Relaxed surfaces of ZrO2 (P42/nmc)

Miller indices refer to the conventional cell with roughly a = 3.6 Å, c = 5.2 Å. A slab's termination, or an adsorbate's site, needn't be the most stable one. Unless it was free, the lattice is the bulk crystal's, which may come from another functional.

A (001) slab with H2O added as an adsorbate (2 H, 33 O and 16 Zr atoms), relaxed in r2SCAN with the first 16 atoms held:
51
Lattice="7.2029 0 0 0 7.2029 0 0 0 24.8997" pbc="T T F"
O 2.68 2.701 6.267
O 6.282 2.7 6.268
O 3.231 6.318 6.257
O 6.832 6.318 6.257
Zr 0.841 2.71 7.195
Zr 4.442 2.71 7.194
Zr 1.465 6.314 7.174
Zr 5.066 6.314 7.174
O 1.174 0.911 8.095
O 4.775 0.912 8.096
O 1.182 4.511 8.086
O 4.784 4.51 8.085
O 3.001 2.712 8.944
O 6.604 2.711 8.945
O 2.812 6.313 8.943
O 6.411 6.313 8.944
Zr 2.702 0.913 9.876
Zr 6.306 0.917 9.884
Zr 2.685 4.507 9.885
Zr 6.293 4.503 9.879
O 0.923 0.86 10.845
O 4.511 4.463 10.834
O 4.519 0.969 10.859
O 0.904 4.582 10.855
O 6.329 2.724 11.529
O 2.732 6.32 11.515
O 2.644 2.74 11.587
O 6.264 6.336 11.577
Zr 4.52 2.737 12.462
Zr 0.933 6.345 12.463
Zr 0.881 2.747 12.606
Zr 4.489 6.355 12.565
O 4.409 4.509 13.446
O 0.669 0.903 13.476
O 4.224 0.981 13.481
O 0.794 4.583 13.496
O 6.139 2.735 14.209
O 2.536 6.338 14.203
O 5.985 6.351 14.326
O 2.375 2.75 14.418
Zr 2.737 0.909 15.208
Zr 6.311 0.953 15.171
Zr 5.845 4.516 15.175
Zr 2.228 4.602 15.265
O 4.51 1.022 16.138
O 4.12 4.461 16.141
O 0.821 0.94 16.165
O 0.426 4.528 16.156
O 2.448 6.371 16.925
H 1.648 6.814 17.274
H 3.152 6.255 17.573

A (001) slab (32 O and 16 Zr atoms), relaxed in r2SCAN with the first 16 atoms held:
48
Lattice="7.2029 0 0 0 7.2029 0 0 0 24.8997" pbc="T T F"
O 2.68 2.701 6.267
O 6.282 2.7 6.268
O 3.231 6.318 6.257
O 6.832 6.318 6.257
Zr 0.841 2.71 7.195
Zr 4.442 2.71 7.194
Zr 1.465 6.314 7.174
Zr 5.066 6.314 7.174
O 1.174 0.911 8.095
O 4.775 0.912 8.096
O 1.182 4.511 8.086
O 4.784 4.51 8.085
O 3.001 2.712 8.944
O 6.604 2.711 8.945
O 2.812 6.313 8.943
O 6.411 6.313 8.944
Zr 2.683 0.917 9.881
Zr 6.284 0.917 9.882
Zr 2.694 4.505 9.879
Zr 6.296 4.505 9.879
O 0.901 0.911 10.847
O 4.501 0.912 10.847
O 0.913 4.522 10.852
O 4.515 4.521 10.851
O 2.672 2.722 11.543
O 6.274 2.72 11.544
O 2.688 6.327 11.556
O 6.289 6.33 11.556
Zr 0.89 2.735 12.517
Zr 4.491 2.735 12.516
Zr 0.906 6.324 12.516
Zr 4.507 6.324 12.517
O 0.771 0.927 13.455
O 4.371 0.928 13.455
O 0.581 4.529 13.453
O 4.183 4.529 13.453
O 2.403 2.73 14.301
O 6.005 2.729 14.302
O 2.4 6.328 14.317
O 6.001 6.328 14.317
Zr 2.114 0.93 15.225
Zr 5.715 0.929 15.225
Zr 2.742 4.526 15.202
Zr 6.344 4.526 15.202
O 0.348 0.931 16.142
O 3.949 0.932 16.142
O 0.902 4.527 16.131
O 4.504 4.527 16.131

A (001) slab with NH3 added as an adsorbate (3 H, 1 N, 32 O and 16 Zr atoms), relaxed in r2SCAN with the first 16 atoms held:
52
Lattice="7.2029 0 0 0 7.2029 0 0 0 24.8997" pbc="T T F"
O 2.68 2.701 6.267
O 6.282 2.7 6.268
O 3.231 6.318 6.257
O 6.832 6.318 6.257
Zr 0.841 2.71 7.195
Zr 4.442 2.71 7.194
Zr 1.465 6.314 7.174
Zr 5.066 6.314 7.174
O 1.174 0.911 8.095
O 4.775 0.912 8.096
O 1.182 4.511 8.086
O 4.784 4.51 8.085
O 3.001 2.712 8.944
O 6.604 2.711 8.945
O 2.812 6.313 8.943
O 6.411 6.313 8.944
Zr 2.699 0.922 9.871
Zr 6.31 0.918 9.887
Zr 2.68 4.507 9.891
Zr 6.296 4.51 9.872
O 0.929 0.941 10.848
O 4.516 4.55 10.817
O 4.512 0.852 10.853
O 0.898 4.456 10.871
O 2.703 2.71 11.538
O 6.341 6.306 11.534
O 6.262 2.656 11.56
O 2.663 6.251 11.584
Zr 4.482 2.64 12.549
Zr 0.903 2.66 12.495
Zr 4.532 6.267 12.457
Zr 0.903 6.236 12.594
O 4.483 4.481 13.408
O 4.192 0.828 13.458
O 0.756 0.884 13.496
O 0.743 4.42 13.522
O 6.127 6.323 14.213
O 6.039 2.624 14.301
O 2.546 2.694 14.269
O 2.414 6.207 14.378
Zr 2.704 0.844 15.144
Zr 5.896 4.502 15.133
Zr 6.314 0.863 15.21
Zr 2.252 4.392 15.337
O 4.465 0.887 16.131
O 4.188 4.629 16.095
O 0.871 0.905 16.159
O 0.418 4.568 16.177
N 2.389 3.048 17.361
H 1.631 2.375 17.464
H 3.283 2.588 17.521
H 2.285 3.757 18.078
